Relaxed surfaces of CaMnZr2O6 (R3)

Miller indices refer to the conventional cell with roughly a = 5.4 Å, c = 14.9 Å. A slab's termination, or an adsorbate's site, needn't be the most stable one. Unless it was free, the lattice is the bulk crystal's, which may come from another functional.

A (10-11) slab with NH3 added as an adsorbate (Ca8H3Mn8NO48Zr16), relaxed in r2SCAN+U with the first 24 atoms held:
84
Lattice="-11.0257 0 0 -5.5128 -10.352 0 0 0 23.6097" pbc="T T F"
O -14.498 -8.499 6.343
O -8.996 -8.499 6.344
O -11.743 -3.323 6.343
O -6.241 -3.324 6.343
Ca -10.992 -7.624 6.825
Ca -5.469 -7.624 6.829
Ca -8.236 -2.448 6.825
Ca -2.714 -2.448 6.828
O -12.539 -5.967 7.477
O -7.024 -5.968 7.479
O -9.783 -0.79 7.478
O -4.269 -0.791 7.478
Zr -13.889 -9.64 7.729
Zr -8.378 -9.637 7.727
Zr -11.133 -4.464 7.729
Zr -5.622 -4.461 7.727
O -11.97 -8.993 8.218
O -6.457 -8.994 8.214
O -9.214 -3.817 8.218
O -3.701 -3.818 8.213
O -10.075 -6.373 8.544
O -4.562 -6.373 8.547
O -7.319 -1.196 8.544
O -1.806 -1.197 8.547
Zr -13.772 -5.589 9.032
Zr -8.26 -5.597 9.031
Zr -11.013 -0.427 9.042
Zr -5.505 -0.422 9.022
O -14.962 -9.188 9.326
O -9.452 -9.18 9.317
O -12.203 -4.005 9.327
O -6.698 -4.011 9.322
Mn -11.037 -7.73 9.982
Mn -5.51 -7.726 9.977
Mn -8.286 -2.554 9.98
Mn -2.736 -2.53 10.043
O -12.945 -6.861 10.445
O -7.426 -6.853 10.441
O -10.201 -1.7 10.447
O -4.675 -1.687 10.424
O -11.643 -9.778 10.866
O -6.108 -9.787 10.901
O -8.896 -4.608 10.886
O -3.353 -4.601 10.884
Ca -13.753 -8.994 11.246
Ca -8.216 -8.967 11.209
Ca -5.467 -3.8 11.224
Ca -11.008 -3.793 11.257
O -9.905 -7.377 11.804
O -4.385 -7.368 11.79
O -7.15 -2.195 11.78
O -1.658 -2.176 11.886
Zr -13.763 -5.917 12.314
Zr -8.269 -5.915 12.314
Zr -11.052 -0.765 12.347
Zr -5.474 -0.74 12.283
O -9.228 -10.334 12.76
O -11.981 -5.218 12.839
O -6.49 -5.187 12.82
O -9.24 -0.047 12.843
O -7.354 -7.708 13.149
O -4.593 -2.554 13.121
O -12.872 -7.726 13.167
O -10.102 -2.56 13.186
Zr -10.901 -7.143 13.506
Zr -5.385 -7.117 13.488
Zr -8.128 -1.932 13.484
Zr -2.675 -1.898 13.658
O -9.603 -5.516 13.816
O -4.094 -5.485 13.787
O -6.822 -0.299 13.776
O -1.326 -0.289 13.844
Mn -8.297 -9.153 14.246
Mn -13.828 -9.178 14.282
Mn -11.064 -4.01 14.299
Mn -5.541 -4.006 14.256
O -10.042 -8.337 14.749
O -4.499 -8.278 14.714
O -7.178 -3.036 14.742
O -1.733 -3.133 14.768
H -4.919 -1.562 15.569
N -4.073 -0.992 15.616
H -4.437 -0.032 15.619
H -3.637 -1.153 16.519

A (10-11) slab with NH3 added as an adsorbate (Ca8H3Mn8NO48Zr16), relaxed in r2SCAN+U with the first 24 atoms held:
84
Lattice="-11.0257 0 0 -5.5128 -10.352 0 0 0 23.6097" pbc="T T F"
O -9.993 -8.256 6.343
O -4.48 -8.257 6.343
O -7.237 -3.082 6.343
O -1.724 -3.08 6.343
Mn -13.828 -9.17 6.808
Mn -8.315 -9.17 6.808
Mn -11.072 -3.993 6.808
Mn -5.559 -3.994 6.808
O -9.615 -5.467 7.335
O -4.103 -5.468 7.334
O -6.859 -0.292 7.334
O -1.346 -0.291 7.335
Zr -10.918 -7.092 7.535
Zr -5.405 -7.092 7.535
Zr -8.162 -1.916 7.535
Zr -2.649 -1.916 7.535
O -12.876 -7.733 7.951
O -7.363 -7.733 7.951
O -10.12 -2.557 7.951
O -4.607 -2.557 7.951
O -12.037 -5.195 8.267
O -6.524 -5.196 8.267
O -9.28 -0.02 8.267
O -3.768 -0.019 8.266
Zr -13.793 -5.937 8.819
Zr -8.281 -5.941 8.802
Zr -11.037 -0.763 8.808
Zr -5.525 -0.765 8.81
O -9.947 -7.388 9.257
O -4.429 -7.384 9.255
O -7.192 -2.212 9.257
O -1.68 -2.208 9.259
Ca -13.759 -8.994 9.827
Ca -8.247 -8.997 9.832
Ca -11.001 -3.814 9.829
Ca -5.484 -3.822 9.824
O -11.677 -9.819 10.244
O -6.155 -9.809 10.239
O -8.908 -4.65 10.239
O -3.403 -4.638 10.26
O -12.967 -6.888 10.681
O -7.443 -6.898 10.665
O -10.212 -1.711 10.671
O -4.701 -1.725 10.667
Mn -11.042 -7.762 11.106
Mn -5.518 -7.739 11.097
Mn -8.281 -2.576 11.11
Mn -2.772 -2.558 11.129
O -14.984 -9.181 11.734
O -9.477 -9.205 11.731
O -12.236 -4.011 11.737
O -6.685 -4.031 11.732
Zr -13.795 -5.617 12.109
Zr -8.236 -5.633 12.084
Zr -5.529 -0.467 12.094
Zr -11.029 -0.434 12.085
O -10.048 -6.396 12.606
O -4.589 -6.371 12.578
O -7.351 -1.213 12.601
O -1.801 -1.209 12.593
O -9.174 -3.85 12.84
O -11.948 -9.037 12.922
O -6.463 -9.023 12.91
O -3.679 -3.868 12.997
Zr -8.398 -9.655 13.319
Zr -13.895 -9.613 13.32
Zr -11.095 -4.484 13.277
Zr -5.638 -4.406 13.354
O -12.505 -5.973 13.628
O -9.784 -0.762 13.643
O -4.251 -0.838 13.59
O -6.995 -5.95 13.655
Ca -10.989 -7.641 14.304
Ca -5.474 -7.632 14.278
Ca -8.365 -2.461 14.311
Ca -2.578 -2.5 14.366
O -14.477 -8.479 14.725
O -11.526 -3.348 14.729
O -9.01 -8.571 14.758
O -6.316 -3.287 14.753
H -4.999 -2.461 15.816
N -4.148 -2.075 16.263
H -4.269 -1.067 16.255
H -4.141 -2.373 17.231

A (10-11) slab with NH3 added as an adsorbate (Ca8H3Mn8NO48Zr16), relaxed in r2SCAN+U with the first 24 atoms held:
84
Lattice="-11.0257 0 0 -5.5128 -10.352 0 0 0 23.6097" pbc="T T F"
O -14.498 -8.499 6.343
O -8.996 -8.499 6.344
O -11.743 -3.323 6.343
O -6.241 -3.324 6.343
Ca -10.992 -7.624 6.825
Ca -5.469 -7.624 6.829
Ca -8.236 -2.448 6.825
Ca -2.714 -2.448 6.828
O -12.539 -5.967 7.477
O -7.024 -5.968 7.479
O -9.783 -0.79 7.478
O -4.269 -0.791 7.478
Zr -13.889 -9.64 7.729
Zr -8.378 -9.637 7.727
Zr -11.133 -4.464 7.729
Zr -5.622 -4.461 7.727
O -11.97 -8.993 8.218
O -6.457 -8.994 8.214
O -9.214 -3.817 8.218
O -3.701 -3.818 8.213
O -10.075 -6.373 8.544
O -4.562 -6.373 8.547
O -7.319 -1.196 8.544
O -1.806 -1.197 8.547
Zr -13.771 -5.601 9.036
Zr -8.261 -5.602 9.027
Zr -11.018 -0.42 9.038
Zr -5.505 -0.409 9.026
O -14.966 -9.191 9.329
O -9.454 -9.187 9.325
O -12.198 -4.01 9.329
O -6.691 -4.004 9.319
Mn -2.787 -2.572 9.947
Mn -5.522 -7.724 9.981
Mn -8.275 -2.559 9.974
Mn -10.996 -7.687 10.065
O -7.435 -6.891 10.403
O -12.935 -6.849 10.447
O -4.7 -1.681 10.448
O -10.19 -1.681 10.477
O -11.653 -9.772 10.886
O -6.14 -9.79 10.892
O -8.859 -4.595 10.872
O -3.378 -4.599 10.874
Ca -8.258 -8.96 11.239
Ca -13.749 -8.944 11.24
Ca -5.492 -3.814 11.234
Ca -10.968 -3.806 11.264
O -4.386 -7.357 11.787
O -7.18 -2.184 11.819
O -1.668 -2.184 11.773
O -9.918 -7.342 11.865
Zr -8.283 -5.96 12.293
Zr -13.727 -5.898 12.316
Zr -11.007 -0.739 12.318
Zr -5.579 -0.729 12.308
O -6.467 -5.219 12.821
O -12.027 -5.065 12.81
O -3.732 -0.068 12.807
O -9.249 -0.009 12.83
O -7.319 -7.756 13.149
O -4.643 -2.537 13.148
O -12.836 -7.69 13.174
O -10.187 -2.532 13.278
Zr -2.73 -1.855 13.372
Zr -5.376 -7.089 13.48
Zr -8.187 -1.955 13.53
Zr -10.904 -7.05 13.746
O -9.503 -5.466 13.759
O -4.06 -5.442 13.812
O -1.363 -0.358 13.806
O -6.888 -0.316 13.811
Mn -8.254 -9.182 14.295
Mn -13.819 -9.134 14.286
Mn -5.588 -4.009 14.271
Mn -11.067 -4.071 14.427
O -9.944 -8.356 14.746
O -4.488 -8.243 14.725
O -7.259 -3.096 14.738
O -1.991 -3.026 14.899
H -2.454 -3.705 15.397
N -11.642 -5.8 15.532
H -12.629 -5.903 15.753
H -11.139 -6.032 16.381

A (10-11) slab with NH3 added as an adsorbate (Ca8H3Mn8NO48Zr16), relaxed in r2SCAN+U with the first 24 atoms held:
84
Lattice="-11.0257 0 0 -5.5128 -10.352 0 0 0 23.6097" pbc="T T F"
O -9.993 -8.256 6.343
O -4.48 -8.257 6.343
O -7.237 -3.082 6.343
O -1.724 -3.08 6.343
Mn -13.828 -9.17 6.808
Mn -8.315 -9.17 6.808
Mn -11.072 -3.993 6.808
Mn -5.559 -3.994 6.808
O -9.615 -5.467 7.335
O -4.103 -5.468 7.334
O -6.859 -0.292 7.334
O -1.346 -0.291 7.335
Zr -10.918 -7.092 7.535
Zr -5.405 -7.092 7.535
Zr -8.162 -1.916 7.535
Zr -2.649 -1.916 7.535
O -12.876 -7.733 7.951
O -7.363 -7.733 7.951
O -10.12 -2.557 7.951
O -4.607 -2.557 7.951
O -12.037 -5.195 8.267
O -6.524 -5.196 8.267
O -9.28 -0.02 8.267
O -3.768 -0.019 8.266
Zr -13.792 -5.951 8.804
Zr -8.278 -5.94 8.807
Zr -11.038 -0.762 8.795
Zr -5.526 -0.762 8.811
O -7.18 -2.23 9.241
O -9.946 -7.386 9.257
O -4.434 -7.377 9.259
O -1.688 -2.209 9.261
Ca -8.242 -8.984 9.844
Ca -11.034 -3.812 9.838
Ca -5.447 -3.817 9.794
Ca -13.818 -9.016 9.913
O -11.708 -9.806 10.228
O -6.144 -9.799 10.196
O -3.345 -4.609 10.243
O -8.932 -4.634 10.26
O -12.96 -6.891 10.657
O -7.478 -6.878 10.677
O -10.232 -1.716 10.666
O -4.719 -1.689 10.687
Mn -11.076 -7.764 11.069
Mn -8.305 -2.591 11.06
Mn -2.789 -2.562 11.094
Mn -5.518 -7.755 11.156
O -6.637 -4.107 11.689
O -14.994 -9.223 11.818
O -9.553 -9.18 11.75
O -12.203 -4.047 11.784
Zr -13.733 -5.639 12.088
Zr -8.281 -5.599 12.076
Zr -10.959 -0.389 12.064
Zr -5.694 -0.427 12.082
O -4.613 -6.281 12.425
O -7.384 -1.35 12.446
O -10.04 -6.414 12.613
O -1.817 -1.216 12.59
O -6.551 -9.005 12.758
O -12.112 -9.007 12.906
O -9.182 -3.849 12.928
O -3.639 -3.872 12.968
Zr -8.407 -9.779 13.212
Zr -5.549 -4.566 13.21
Zr -11.096 -4.503 13.355
O -12.472 -6.055 13.627
Zr -14.079 -9.427 13.706
O -7.044 -5.848 13.734
O -4.385 -0.839 13.669
O -9.866 -0.705 13.712
Ca -10.862 -7.777 14.215
Ca -2.603 -2.496 14.299
Ca -8.293 -2.257 14.313
Ca -6.232 -7.774 14.556
H -5.551 -2.305 14.551
O -8.624 -8.556 14.7
O -15.087 -8.22 14.743
O -6.033 -3.141 14.68
O -11.68 -3.386 14.777
N -7.445 -0.142 15.345
H -6.444 -0.308 15.384
H -13.253 -10.299 16.297

A (10-11) slab with NH3 added as an adsorbate (Ca8H3Mn8NO48Zr16), relaxed in r2SCAN+U with the first 24 atoms held:
84
Lattice="-11.0257 0 0 -5.5128 -10.352 0 0 0 23.6097" pbc="T T F"
O -14.498 -8.499 6.343
O -8.996 -8.499 6.344
O -11.743 -3.323 6.343
O -6.241 -3.324 6.343
Ca -10.992 -7.624 6.825
Ca -5.469 -7.624 6.829
Ca -8.236 -2.448 6.825
Ca -2.714 -2.448 6.828
O -12.539 -5.967 7.477
O -7.024 -5.968 7.479
O -9.783 -0.79 7.478
O -4.269 -0.791 7.478
Zr -13.889 -9.64 7.729
Zr -8.378 -9.637 7.727
Zr -11.133 -4.464 7.729
Zr -5.622 -4.461 7.727
O -11.97 -8.993 8.218
O -6.457 -8.994 8.214
O -9.214 -3.817 8.218
O -3.701 -3.818 8.213
O -10.075 -6.373 8.544
O -4.562 -6.373 8.547
O -7.319 -1.196 8.544
O -1.806 -1.197 8.547
Zr -13.77 -5.601 9.036
Zr -8.261 -5.602 9.027
Zr -11.018 -0.42 9.04
Zr -5.506 -0.409 9.025
O -14.966 -9.19 9.329
O -9.455 -9.186 9.323
O -12.197 -4.012 9.33
O -6.69 -4.004 9.318
Mn -2.788 -2.57 9.942
Mn -5.52 -7.723 9.983
Mn -8.275 -2.559 9.975
Mn -10.997 -7.689 10.066
O -12.937 -6.851 10.449
O -7.431 -6.892 10.399
O -4.702 -1.68 10.446
O -10.188 -1.678 10.481
O -11.658 -9.77 10.882
O -6.14 -9.789 10.896
O -8.856 -4.596 10.871
O -3.376 -4.6 10.875
Ca -8.259 -8.959 11.236
Ca -13.753 -8.948 11.244
Ca -5.492 -3.811 11.235
Ca -10.966 -3.806 11.269
O -4.383 -7.353 11.794
O -7.185 -2.181 11.817
O -1.669 -2.179 11.755
O -9.914 -7.342 11.863
Zr -8.277 -5.962 12.292
Zr -13.722 -5.9 12.314
Zr -11.012 -0.74 12.321
Zr -5.584 -0.724 12.307
O -6.46 -5.219 12.823
O -12.018 -5.078 12.813
O -3.735 -0.063 12.799
O -9.257 -0.008 12.836
O -7.308 -7.763 13.148
O -4.657 -2.534 13.139
O -12.833 -7.692 13.177
O -10.194 -2.533 13.279
Zr -2.737 -1.862 13.355
Zr -5.373 -7.084 13.487
Zr -8.192 -1.954 13.528
Zr -10.901 -7.047 13.745
O -9.492 -5.467 13.753
O -4.047 -5.429 13.821
O -1.371 -0.388 13.825
O -6.893 -0.314 13.808
Mn -8.253 -9.188 14.294
Mn -13.819 -9.133 14.291
Mn -5.597 -4.001 14.274
Mn -11.061 -4.069 14.436
O -9.941 -8.358 14.74
O -4.489 -8.242 14.729
O -7.27 -3.093 14.739
O -2.067 -3.128 14.839
H -2.578 -3.928 15.022
N -11.553 -5.794 15.56
H -12.506 -5.877 15.902
H -10.958 -6.025 16.349
